Relaxed surfaces of TiIr2 (Cmmm)

Miller indices refer to the conventional cell with roughly a = 11.9 Å, b = 3.9 Å, c = 3.8 Å. A slab's termination, or an adsorbate's site, needn't be the most stable one. Unless it was free, the lattice is the bulk crystal's, which may come from another functional.

A (311) slab (16 Ir and 8 Ti atoms), relaxed in r2SCAN:
24
Lattice="5.4132 0 0 1.2694 7.1977 0 0 0 21.549" pbc="T T F"
Ti 1.196 3.763 7.437
Ir 2.686 1.537 7.471
Ir 5.33 1.538 7.471
Ir 3.944 3.909 7.478
Ir 2.553 6.235 7.544
Ti 5.253 6.427 7.536
Ti 4.047 2.29 9.545
Ir 1.336 2.421 9.639
Ir 0.009 0.003 9.655
Ir 2.718 0.011 9.679
Ir 5.393 4.828 9.658
Ti 2.679 4.903 9.7
Ti 1.353 0.769 11.849
Ir 4.052 0.844 11.891
Ir 2.696 3.25 11.91
Ir 1.314 5.66 11.87
Ir 4.023 5.669 11.894
Ti 5.398 3.382 12.004
Ti 5.461 6.442 14.013
Ir 2.748 6.635 14.005
Ir 5.502 1.763 14.071
Ti 2.836 1.909 14.112
Ir 1.346 4.135 14.078
Ir 4.115 4.134 14.078

A (311) slab with F added as an adsorbate (1 F, 32 Ir and 16 Ti atoms), relaxed in r2SCAN with the first 24 atoms held:
49
Lattice="-4.1439 7.1977 0 -6.6826 -7.1977 0 0 0 21.549" pbc="T T F"
Ir -6.766 -5.66 6.221
Ti -5.487 -3.435 6.187
Ir -8.152 -3.289 6.228
Ir -8.141 1.537 6.221
Ir -5.496 1.538 6.221
Ir -2.727 1.537 6.221
Ti -4.218 3.763 6.187
Ir -6.883 3.909 6.228
Ir -9.542 -0.963 6.294
Ir -4.129 -0.963 6.294
Ti -6.843 -0.77 6.286
Ti -1.43 -0.77 6.286
Ti -6.779 2.29 8.295
Ti -1.366 2.29 8.295
Ir -5.347 -4.776 8.389
Ir -6.703 -2.37 8.408
Ir -10.818 0.003 8.405
Ir -8.108 0.011 8.429
Ir -5.404 0.003 8.405
Ir -2.695 0.011 8.429
Ir -4.077 2.421 8.389
Ir -5.433 4.828 8.408
Ti -9.417 -2.295 8.45
Ti -4.004 -2.295 8.45
Ir -3.96 -3.933 10.633
Ir -8.07 -1.526 10.646
Ir -5.359 -1.509 10.626
Ir -2.653 -1.524 10.648
Ti -9.477 0.767 10.59
Ir -6.788 0.845 10.639
Ti -4.047 0.798 10.592
Ir -4.097 5.659 10.621
Ti -6.679 -3.804 10.716
Ir -1.381 0.831 10.694
Ir -2.703 3.256 10.661
Ti -5.418 3.392 10.743
Ir -6.47 -5.408 12.748
Ir -4.061 -0.624 12.726
Ir -7.972 -3.106 12.813
Ir -5.326 -3.055 12.807
Ti -6.651 -0.758 12.764
Ti -1.206 -0.779 12.846
Ir -9.353 -0.584 12.757
Ir -5.279 1.766 12.792
Ti -7.965 1.908 12.831
Ir -6.697 4.131 12.824
Ir -4.049 4.127 12.826
Ti -2.53 1.902 12.961
F -2.073 0.405 14.23

A (311) slab with F added as an adsorbate (1 F, 32 Ir and 16 Ti atoms), relaxed in r2SCAN with the first 24 atoms held:
49
Lattice="-4.1439 7.1977 0 -6.6826 -7.1977 0 0 0 21.549" pbc="T T F"
Ir -6.766 -5.66 6.221
Ti -5.487 -3.435 6.187
Ir -8.152 -3.289 6.228
Ir -8.141 1.537 6.221
Ir -5.496 1.538 6.221
Ir -2.727 1.537 6.221
Ti -4.218 3.763 6.187
Ir -6.883 3.909 6.228
Ir -9.542 -0.963 6.294
Ir -4.129 -0.963 6.294
Ti -6.843 -0.77 6.286
Ti -1.43 -0.77 6.286
Ti -6.779 2.29 8.295
Ti -1.366 2.29 8.295
Ir -5.347 -4.776 8.389
Ir -6.703 -2.37 8.408
Ir -10.818 0.003 8.405
Ir -8.108 0.011 8.429
Ir -5.404 0.003 8.405
Ir -2.695 0.011 8.429
Ir -4.077 2.421 8.389
Ir -5.433 4.828 8.408
Ti -9.417 -2.295 8.45
Ti -4.004 -2.295 8.45
Ir -8.066 -1.528 10.647
Ir -5.357 -1.517 10.617
Ir -2.651 -1.525 10.635
Ti -9.477 0.774 10.609
Ir -6.779 0.842 10.639
Ti -4.024 0.809 10.632
Ir -1.354 0.856 10.637
Ir -4.09 5.657 10.612
Ir -3.967 -3.941 10.654
Ti -6.672 -3.792 10.721
Ir -2.698 3.242 10.669
Ti -5.421 3.397 10.728
Ti -1.196 -0.717 12.733
Ir -3.942 -0.58 12.739
Ir -6.565 -5.421 12.766
Ir -7.979 -3.085 12.81
Ir -5.324 -3.047 12.814
Ti -6.63 -0.73 12.761
Ir -9.326 -0.589 12.763
Ir -5.311 1.777 12.792
Ir -6.7 4.147 12.816
Ir -4.055 4.141 12.814
Ti -8.01 1.916 12.86
Ti -2.639 1.916 13.272
F -2.461 1.652 15.018
